Relaxed surfaces of SrHg3Ti4O12 (Im-3)

Miller indices refer to the conventional cell with roughly a = 7.7 Å. A slab's termination, or an adsorbate's site, needn't be the most stable one. Unless it was free, the lattice is the bulk crystal's, which may come from another functional.

A (110) slab (6 Hg, 24 O, 2 Sr and 8 Ti atoms), relaxed in r2SCAN with the first 16 atoms held:
40
Lattice="6.6807 0 0 -2.2269 6.2986 0 0 0 25.8851" pbc="T T F"
Ti 1.113 1.575 11.547
Hg 4.454 1.575 11.547
O 2.573 2.904 11.483
Hg 0 4.724 11.547
Ti 3.34 4.724 11.547
O 6.334 0.245 11.611
O 2.175 0.401 12.73
O 4.8 4.114 12.73
O 0.347 2.429 13.155
O 2.279 5.162 13.155
O 4.506 1.538 13.85
Sr 0 0 14.274
Ti 3.34 0 14.274
Ti -1.113 3.149 14.274
Hg 2.227 3.149 14.274
O -0.052 4.761 14.699
O 0.034 2.137 7.848
O 2.45 5.554 7.848
O -0.128 4.814 8.464
Hg 0 0 8.589
Sr 2.155 3.2 8.806
O 4.176 1.771 8.904
Ti -1.015 3.11 8.895
Ti 1.183 6.219 8.895
O 1.781 0.858 9.905
O 4.239 4.333 9.905
O -0.053 2.782 10.438
O 1.813 5.422 10.438
O 2.07 1.161 15.338
O 4.049 3.96 15.338
O -0.399 2.293 15.843
O 2.159 5.91 15.843
Ti 1.27 1.502 16.939
Ti 3.461 4.6 16.939
O -2.207 6.285 17.123
Hg 4.522 1.526 17.17
Hg 0.011 4.716 17.214
O 1.875 3.398 17.262
O 2.537 0.659 17.918
O 4.678 3.687 17.918

A (100) slab (9 Hg, 36 O, 3 Sr and 12 Ti atoms), relaxed in r2SCAN with the first 24 atoms held:
60
Lattice="7.7142 0 0 0 7.7142 0 0 0 26.9713" pbc="T T F"
Ti 1.929 1.929 11.557
Ti 5.786 1.929 11.557
Ti 1.929 5.786 11.557
Ti 5.786 5.786 11.557
O 2.274 3.857 11.812
O 5.44 3.857 11.812
O 0 2.184 11.902
O 0 5.531 11.902
Sr 0 0 13.486
Hg 3.857 0 13.486
O 2.184 1.583 13.486
O 5.531 1.583 13.486
Hg 0 3.857 13.486
Hg 3.857 3.857 13.486
O 2.184 6.131 13.486
O 5.531 6.131 13.486
O 0 2.184 15.069
O 0 5.531 15.069
O 2.274 3.857 15.159
O 5.44 3.857 15.159
Ti 1.929 1.929 15.414
Ti 5.786 1.929 15.414
Ti 1.929 5.786 15.414
Ti 5.786 5.786 15.414
O 5.575 2.488 6.715
O 5.575 5.227 6.715
O 7.294 0 7.615
O 4.656 0 7.887
Ti 5.961 1.442 7.887
Ti 5.961 6.272 7.887
Hg 0.572 0 9.41
O 5.994 2.329 9.578
Hg 0.099 3.857 9.574
Sr 3.78 3.857 9.604
O 5.994 5.385 9.578
O 1.716 2.274 9.699
O 1.716 5.44 9.699
Hg 3.78 0 9.778
O 3.864 1.705 11.217
O 3.864 6.009 11.217
O 1.579 0 11.27
O 6.078 0 11.293
O 1.579 0 15.701
O 6.078 0 15.679
O 3.864 1.705 15.754
O 3.864 6.009 15.754
Hg 3.78 0 17.193
O 1.716 2.274 17.272
O 1.716 5.44 17.272
O 5.994 2.329 17.393
Hg 0.099 3.857 17.398
Sr 3.78 3.857 17.367
O 5.994 5.385 17.393
Hg 0.572 0 17.562
O 4.656 0 19.085
Ti 5.961 1.442 19.085
Ti 5.961 6.272 19.085
O 7.294 0 19.356
O 5.575 2.488 20.256
O 5.575 5.227 20.256

A (321) slab (15 Hg, 60 O, 5 Sr and 20 Ti atoms), relaxed in r2SCAN with the first 44 atoms held:
100
Lattice="6.6807 0 0 -2.2269 16.6646 0 0 0 27.9208" pbc="T T F"
O 0.347 1.002 11.765
O 4.506 2.131 11.823
O 2.279 9.649 12.038
O -0.347 13.644 11.974
O 4.107 7.594 12.301
Sr 0 3.571 12.509
Ti 3.34 3.571 12.509
Ti -1.113 11.903 12.509
Hg 2.227 11.903 12.509
O 0.347 16.213 12.718
O 4.8 10.163 13.045
O 2.175 14.158 12.981
O 2.175 5.011 13.195
O -0.347 6.14 13.253
O 2.175 2.257 13.414
Ti 1.113 0.595 13.54
Hg 4.454 0.595 13.54
Hg 0 8.927 13.54
Ti 3.34 8.927 13.54
O 4.506 15.598 13.667
O 0.347 11.715 13.827
O 4.506 12.844 13.885
O 1.88 7.692 14.036
O 4.506 3.697 14.1
O 6.334 1.642 14.362
Ti 1.113 5.952 14.571
Hg 4.454 5.952 14.571
Sr 0 14.284 14.571
Ti 3.34 14.284 14.571
O 2.573 10.261 14.78
O 4.402 8.206 15.042
O 0.347 4.211 15.106
O 1.88 0.189 15.315
O 2.175 15.724 15.257
O 2.175 12.97 15.475
Hg 2.227 2.976 15.602
Ti 5.567 2.976 15.602
Ti 1.113 11.308 15.602
Hg 4.454 11.308 15.602
O 0.052 9.646 15.728
O 2.573 5.763 15.889
O 0.052 6.892 15.947
O 4.107 1.74 16.097
O 4.506 14.41 16.161
O -0.381 15.546 7.358
Sr 1.838 15.592 8.348
Ti -1.417 15.587 8.717
O 4.828 11.566 8.755
O 3.994 14.205 8.853
O 6.507 0.472 9.046
O 3.962 1.199 9.3
Hg -0.088 12.501 9.251
O 2.245 10.894 9.519
Ti 3.337 12.383 9.49
O 2.344 8.174 9.847
O 1.608 13.526 9.844
O -0.133 15.57 10.081
Hg 2.032 1.5 10.295
Ti 5.293 0.987 10.475
Ti 1.269 9.387 10.515
Sr 4.431 9.53 10.454
O 0.293 5.608 10.711
O 2.557 15.915 10.919
O -0.208 8.287 10.955
O 2.2 3.505 11.08
Hg 2.368 6.217 11.094
O -0.169 10.999 11.185
O 4.011 12.262 11.212
Hg 4.411 14.837 11.539
Ti 0.981 14.893 11.541
O 4.489 4.99 11.587
Ti 5.673 6.433 11.559
O -0.321 12.414 16.397
Ti -1.056 8.155 16.633
Sr 2.28 8.401 16.565
Ti 1.276 16.622 16.567
Hg 0.058 0.031 16.789
O 0.004 2.222 16.868
O 4.889 4.443 17.148
O 4.422 9.855 17.287
O 0.019 15.278 17.277
Ti 3.319 5.434 17.551
O 4.408 7.14 17.594
O 1.887 10.928 17.557
Ti -0.917 13.671 17.623
Hg 0.193 4.479 17.846
O 2.508 16.152 17.844
O 2.206 4.025 17.928
O 0.247 8.474 18.114
Hg 2.294 13.939 18.063
O 4.129 12.649 18.294
Ti 3.68 10.801 18.619
O 2.106 6.492 18.76
Hg 0.185 10.929 18.872
O 0.309 13.261 18.897
Ti 1.2 7.851 19.496
O 2.72 9.116 19.617
O 5.025 10.598 19.833
Hg 4.613 8.196 20.132
O -0.186 7.528 20.63

A (211) slab (12 Hg, 48 O, 4 Sr and 16 Ti atoms), relaxed in r2SCAN with the first 29 atoms held:
80
Lattice="6.6807 0 0 0 10.9095 0 0 0 27.7522" pbc="T T F"
Ti 1.113 0 11.569
Sr 4.454 0 11.569
Ti 1.113 5.455 11.569
Hg 4.454 5.455 11.569
O 4.107 2.664 11.814
O 6.629 1.544 11.971
O 6.334 4.335 12.289
O 0.347 6.999 12.535
O 6.629 9.79 12.706
O 2.279 0.424 13.107
Hg 2.227 2.727 13.144
Ti 5.567 2.727 13.144
Hg 2.227 8.182 13.144
Ti 5.567 8.182 13.144
O 2.175 5.03 13.181
O 4.506 6.574 13.582
O 4.107 9.366 13.754
O 4.8 1.12 13.999
O 4.506 3.911 14.317
O 0.347 2.791 14.474
Hg 0 0 14.719
Ti 3.34 0 14.719
Sr 0 5.455 14.719
Ti 3.34 5.455 14.719
O 6.334 8.118 14.964
O 2.175 6.999 15.12
O 1.88 9.79 15.439
O 2.573 1.544 15.684
O 2.175 4.335 15.855
O 0.217 0.052 7.37
O 6.357 5.165 7.364
Hg 2.115 10.634 8.039
O 2.417 2.779 8.226
Sr 1.954 5.327 8.28
Ti 5.574 0.098 8.577
O 4.228 7.075 8.632
Ti 5.379 5.602 8.693
O 3.982 9.981 8.723
O 1.688 8.038 8.785
O 4.978 1.742 9.182
O 4.24 4.358 9.449
Ti 3.152 2.64 9.758
Ti 3.163 8.077 9.847
Hg 6.652 2.811 9.909
O 0.028 5.818 9.979
Hg 6.614 8.202 9.993
O 6.476 10.564 10.063
O 2.28 1.037 10.409
O 1.708 3.861 10.523
O 2.571 6.507 10.794
O 2.268 9.353 11.131
O 4.837 8.272 11.222
Ti 0.964 2.648 16.235
Hg 4.433 2.641 16.252
O 4.474 5.885 16.323
Ti 1.062 8.181 16.28
Hg 4.458 8.162 16.282
O 4.366 10.483 16.395
O 0.02 1.134 16.7
O 6.258 3.835 16.819
O 0.288 6.575 17.118
O 0.076 9.356 17.473
O 2.556 8.22 17.561
Hg 2.26 5.366 17.744
Ti 5.721 5.471 18.019
Sr 2.127 10.778 17.954
O 1.915 2.622 18.097
Ti 5.503 10.644 18.078
O 4.238 4.126 18.608
O 4.163 1.329 18.687
O 4.431 9.572 19.036
Ti 3.315 2.774 19.147
O 5.116 6.959 19.135
O 6.654 0.582 19.334
O 6.672 4.632 19.35
Ti 3.224 7.936 19.277
Hg 6.556 2.605 19.458
O 2.55 6.31 19.576
Hg 0.144 7.955 19.731
O 1.907 8.913 20.13

A (111) slab (15 Hg, 60 O, 5 Sr and 20 Ti atoms), relaxed in r2SCAN with the first 40 atoms held:
100
Lattice="10.9095 0 0 5.4548 9.4479 0 0 0 27.648" pbc="T T F"
O 9.79 3.869 11.807
O 13.573 6.544 11.807
O 9.366 8.483 11.807
O 5.03 1.612 12.102
O 6.999 3.551 12.102
O 4.335 4.286 12.102
O 11.334 1.538 12.206
Hg 2.727 1.575 12.154
Hg 8.182 1.575 12.154
Hg 5.455 6.299 12.154
Sr 10.91 6.299 12.154
O 6.574 8.311 12.206
O 14.82 9.047 12.206
O 12.454 4.114 12.5
O 8.246 6.054 12.5
O 12.029 8.728 12.5
Ti 5.455 3.149 13.267
Ti 10.91 3.149 13.267
Ti 8.182 7.873 13.267
Ti 13.637 7.873 13.267
O 2.664 0.245 14.034
O 9.366 2.184 14.034
O 4.335 7.019 14.034
O 10.485 4.761 14.329
O 12.454 6.7 14.329
O 9.79 7.435 14.329
Sr 0 0 14.381
Hg 5.455 0 14.381
O 6.574 2.013 14.433
O 3.911 2.748 14.433
Hg 2.727 4.724 14.381
O 5.879 4.687 14.433
Hg 8.182 4.724 14.381
O 12.029 2.429 14.727
O 6.999 7.264 14.727
O 13.701 9.203 14.727
Ti 2.727 1.575 15.494
Ti 8.182 1.575 15.494
Ti 5.455 6.299 15.494
Ti 10.91 6.299 15.494
Sr 0 0 7.589
O 8.637 1.026 7.586
O 2.025 1.455 7.586
O 5.702 6.967 7.586
Ti 2.723 1.278 9.139
Ti 8.441 1.719 9.139
Ti 5.2 6.451 9.139
O 4.462 0.767 9.46
O 8.014 3.481 9.46
O 3.888 5.2 9.46
O 10.223 1.409 9.777
Hg 11.103 3.314 9.752
Hg 8.227 7.623 9.752
Hg 13.398 7.959 9.752
O 15.487 8.149 9.777
O 7.018 9.338 9.777
O 12.077 5.054 10.014
O 9.248 5.91 10.014
O 11.404 7.932 10.014
Sr 5.455 3.149 10.051
O 7.122 0.983 10.234
O 2.745 2.788 10.234
O 6.497 5.676 10.234
Ti 8.299 4.689 10.972
Ti 13.608 4.843 10.972
Ti 10.821 9.364 10.972
Ti 0 0 11.188
O 4.432 0.741 16.306
O 8.051 3.467 16.306
O 3.881 5.239 16.306
O 1.641 0.233 16.522
O 9.887 1.304 16.522
Sr 5.455 3.149 16.495
O 4.836 7.91 16.522
O 11.948 5.023 16.733
O 9.286 6.037 16.733
O 11.495 7.836 16.733
Hg 10.952 3.129 16.766
Hg 8.143 7.847 16.766
Hg 13.634 7.92 16.766
O 7.089 0.989 16.893
O 2.767 2.814 16.893
O 6.508 5.644 16.893
Ti 5.524 0.042 17.584
Ti 2.729 4.643 17.584
Ti 8.111 4.763 17.584
Ti 0 0 17.934
O 9.264 3.972 18.767
O 13.747 6.037 18.767
O 9.717 8.887 18.767
O 11.712 1.413 18.869
O 6.278 8.046 18.869
O 14.739 9.436 18.869
Hg 2.679 0.673 19.006
O 5.69 1.571 18.957
Hg 8.987 1.984 19.006
O 3.97 3.735 18.957
O 6.705 4.142 18.957
Hg 4.698 6.791 19.006
Ti 5.455 3.149 19.65

A (611) slab (27 Hg, 108 O, 9 Sr and 36 Ti atoms), relaxed in r2SCAN with the first 60 atoms held:
180
Lattice="10.9095 0 0 0 16.8127 0 0 0 26.1758" pbc="T T F"
O 6.999 2.4 11.454
O 9.79 2.834 11.464
Ti 2.727 3.982 11.472
Ti 8.182 3.982 11.472
O 6.574 5.13 11.481
O 9.366 5.564 11.491
O 5.879 12.326 11.458
Hg 2.727 12.388 11.472
Hg 8.182 12.388 11.472
O 10.485 12.45 11.487
O 1.12 5.013 11.977
O 6.999 7.868 12.033
O 8.246 14.63 12.001
Ti 0 6.637 12.098
Ti 5.455 6.637 12.098
Sr 0 15.043 12.098
Hg 5.455 15.043 12.098
O 3.911 5.406 12.163
O 9.79 8.26 12.219
O 2.664 15.456 12.195
O 0.424 0.823 12.709
Hg 2.727 0.885 12.724
O 5.03 0.947 12.738
Hg 8.182 0.885 12.724
O 1.544 7.709 12.706
O 4.335 8.143 12.715
Ti 2.727 9.291 12.724
Ti 8.182 9.291 12.724
O 1.12 10.439 12.732
O 3.911 10.873 12.742
O 6.574 10.322 13.229
O 2.791 3.126 13.252
Hg 0 3.54 13.349
Sr 5.455 3.54 13.349
Ti 0 11.946 13.349
Ti 5.455 11.946 13.349
O 1.544 13.177 13.285
O 8.118 3.953 13.447
O 9.366 10.715 13.414
O 4.335 13.569 13.47
O 5.879 6.132 13.961
Hg 2.727 6.194 13.975
Hg 8.182 6.194 13.975
O 10.485 6.256 13.99
O 6.999 13.018 13.957
O 9.79 13.452 13.967
Ti 2.727 14.601 13.975
Ti 8.182 14.601 13.975
O 6.574 15.749 13.984
O 9.366 16.183 13.993
O 6.999 1.673 14.536
O 8.246 8.436 14.504
O 1.12 15.632 14.48
Ti 0 0.442 14.601
Ti 5.455 0.442 14.601
Sr 0 8.849 14.601
Hg 5.455 8.849 14.601
O 9.79 2.066 14.722
O 2.664 9.262 14.698
O 3.911 16.024 14.665
O 9.336 15.489 7.045
Hg 8.98 13.52 7.529
O 4.107 6.613 7.592
O 2.008 3.421 7.658
Hg 2.827 13.235 7.669
O 4.852 13.428 7.714
Hg 0.372 15.717 7.669
O 1.358 6.158 7.78
O 9.646 6.201 7.849
O 0.803 13.087 7.797
O 4.613 4.012 7.911
Ti 3.056 4.96 7.923
Ti 8.156 5.3 7.871
O 6.807 6.368 7.978
O 2.39 15.698 8.224
O 1.444 8.918 8.272
Ti 0.33 7.486 8.392
Ti 5.274 7.679 8.4
O 4.219 9.239 8.447
Sr 5.338 15.927 8.378
O 9.299 11.722 8.593
Hg 2.903 1.882 8.708
O 6.888 8.899 8.699
Hg 8.269 1.599 8.928
O 6.241 1.488 8.966
O 10.289 1.825 9.011
O 9.582 8.814 8.975
Ti 8.145 10.206 9.035
O 6.635 11.478 9.002
Ti 2.721 10.06 9.11
O 8.294 4.264 9.323
O 6.932 14.249 9.336
Sr 0.14 4.308 9.398
Ti 5.548 12.87 9.359
Ti 0.144 12.791 9.504
Hg 5.619 4.436 9.643
O 3.82 11.605 9.644
O 1.135 11.191 9.674
O 2.731 4.967 9.762
O 9.716 14.34 9.79
O 3.882 0.448 9.892
O 4.23 14.496 10.119
Ti 2.617 15.5 10.116
O 0.412 6.997 10.175
O 5.099 7.217 10.176
Hg 8.35 7.304 10.194
O 1.482 13.946 10.238
Ti 8.249 15.328 10.328
O 1.092 16.688 10.335
Hg 2.76 7.054 10.388
Ti 0.07 1.337 10.716
O 1.492 2.637 10.711
O 6.494 16.459 10.745
Ti 5.5 1.337 10.776
O 2.818 9.241 10.759
Hg 10.821 9.748 10.777
Sr 5.466 9.849 10.796
O 9.254 0.034 10.86
O 8.114 10.152 10.905
O 4.307 2.921 10.981
Hg 2.747 11.41 15.134
O 3.91 4.698 15.229
O 0.398 11.399 15.242
O 4.33 1.924 15.27
Ti 8.226 3.041 15.345
O 1.049 4.217 15.29
O 5.109 11.57 15.29
Ti 2.871 3.126 15.377
Hg 8.157 11.488 15.367
O 1.54 1.426 15.483
O 2.769 13.587 15.736
Ti 0.13 5.757 15.811
O 1.54 6.99 15.772
Sr 5.423 14.158 15.822
O 6.524 4.021 15.886
O 4.353 7.495 15.935
Hg 0 14.158 15.893
Ti 5.526 5.725 15.967
O 8.082 14.668 15.991
O 9.315 4.499 16.096
O 6.91 6.954 16.247
O 9.77 7.346 16.272
O 5.907 16.637 16.402
O 10.477 16.677 16.471
Hg 2.657 0.069 16.64
Hg 8.185 0.119 16.551
Ti 8.272 8.378 16.59
O 9.359 10.012 16.638
Ti 2.892 8.48 16.661
O 6.607 9.687 16.896
O 8.376 2.2 16.989
Ti 0.006 11.151 16.992
Ti 5.428 11.155 17.042
O 2.633 3.272 17.222
O 1.029 9.476 17.236
O 6.925 12.412 17.238
O 9.706 12.673 17.177
Sr 0.068 2.638 17.301
O 3.999 9.824 17.31
Hg 5.762 2.726 17.406
Ti 2.662 13.472 17.584
O 5.178 5.516 17.722
Hg 8.514 5.67 17.716
O 1.466 12.137 17.734
Ti 8.14 13.914 17.665
O 3.834 15.484 17.725
Hg 2.798 5.282 17.82
O 0.214 5.542 17.799
O 4.266 12.594 17.784
O 1.315 14.862 17.922
Ti 5.444 16.304 18.131
O 2.916 7.401 18.169
Hg 0.353 7.66 18.167
Ti 10.82 16.055 18.217
Sr 5.553 7.85 18.281
O 6.631 14.92 18.34
O 8.118 7.673 18.386
O 9.296 15.029 18.579
O 5.444 1.193 18.738
O 0.248 0.742 18.962

A (411) slab (18 Hg, 72 O, 6 Sr and 24 Ti atoms), relaxed in r2SCAN with the first 44 atoms held:
120
Lattice="10.9095 0 0 -5.4548 11.5713 0 0 0 25.8851" pbc="T T F"
O 2.664 4.257 10.864
O -4.335 10.783 10.856
O -1.544 11.214 10.912
O 1.12 10.613 11.337
Ti 0 0.643 11.632
Ti 5.455 0.643 11.632
Hg -2.727 6.429 11.632
O 0.424 6.368 11.611
Hg 2.727 6.429 11.632
O 3.911 10.983 11.563
O 1.544 1.874 11.701
O 5.03 6.489 11.653
O 4.335 2.244 11.928
O 6.999 1.643 12.352
O 9.79 2.074 12.408
O 2.791 8.6 12.4
Ti 2.727 3.214 12.541
Ti 8.182 3.214 12.541
Hg 0 9 12.541
Sr 5.455 9 12.541
O 6.574 4.355 12.674
O -1.544 4.785 12.73
O -2.791 9.4 12.683
O 1.12 4.185 13.155
O 3.911 4.555 13.381
O -5.03 11.511 13.429
Hg 2.727 0 13.45
Hg 8.182 0 13.45
O 5.03 0.06 13.472
Ti 0 5.786 13.45
Ti 5.455 5.786 13.45
O 6.999 7.016 13.519
O -1.12 7.387 13.746
O 2.791 2.171 14.218
O 1.544 6.786 14.17
O 4.335 7.217 14.227
Hg 0 2.571 14.359
Sr 5.455 2.571 14.359
Ti -2.727 8.357 14.359
Ti 2.727 8.357 14.359
O 8.118 2.972 14.501
O 1.12 9.498 14.492
O 3.911 9.928 14.549
O -4.335 9.328 14.973
O 5.208 0.764 7.221
O 0.017 0.345 7.437
Hg -2.668 7.761 7.834
O 7.094 3.187 7.925
O 6.222 7.59 7.953
O -0.631 7.805 8.003
Ti 0.027 1.963 8.224
Ti 5.57 2.129 8.173
O -1.146 3.374 8.16
Hg 2.76 7.539 8.363
Hg 5.185 10.232 8.584
O 1.672 2.706 8.685
O 4.184 3.247 8.655
Sr -0.106 10.328 8.713
O 4.032 5.915 8.838
Ti 8.221 4.219 8.947
O -2.618 9.987 8.851
O 1.242 5.525 8.974
Ti 2.719 4.481 9.053
O 2.562 10.706 9.089
O 6.68 5.362 9.588
O -1.532 5.705 9.628
Ti 5.694 6.992 9.582
Hg 2.786 1.117 9.731
Hg 8.188 1.163 9.713
Ti -0.194 7.095 9.67
O 1.406 8.396 9.715
O 5.847 1.255 9.818
O 4.397 8.711 9.842
O -0.421 1.445 9.899
O 8.291 3.288 10.513
O 7.008 8.014 10.522
O -1.127 8.409 10.607
Ti -2.84 9.667 10.582
Hg 5.385 3.919 10.733
Ti 2.684 9.771 10.67
Sr 0.014 3.912 10.78
Hg 8.202 5.018 15.183
Hg 2.617 5.097 15.238
O -1.494 9.61 15.24
Ti -0.09 10.996 15.22
O 7.029 0.579 15.337
O 5.803 5.132 15.294
Ti 5.429 10.914 15.328
O -0.227 5.198 15.356
O 9.925 1.049 15.536
O 4.309 0.758 15.849
O -2.682 7.082 15.897
Hg 5.289 7.729 16.157
O 3.812 3.616 16.258
O 1.528 0.165 16.371
Ti 8.028 1.923 16.413
Sr -0.134 7.844 16.366
Ti 2.78 2.048 16.467
O 2.626 7.764 16.476
O 6.409 2.846 16.799
O 1.202 2.968 16.829
Ti 5.614 4.489 17.013
O 4.713 10.427 17.037
O -1.494 3.26 17.063
Ti -0.266 4.581 17.09
O 0.553 10.297 17.222
Hg 2.649 10.365 17.174
Hg -3.001 10.115 17.303
Ti -2.981 6.986 17.732
O -1.242 5.901 17.829
O 8.282 1.044 17.895
Sr -0.172 1.187 17.909
O 6.929 5.327 17.87
O 1.36 5.647 17.851
O 4.223 5.634 17.906
Ti 2.795 6.609 17.862
O 6.378 7.957 17.883
Hg 4.872 0.247 18.13
O -1.962 8.538 18.138
O 3.29 1.558 18.192
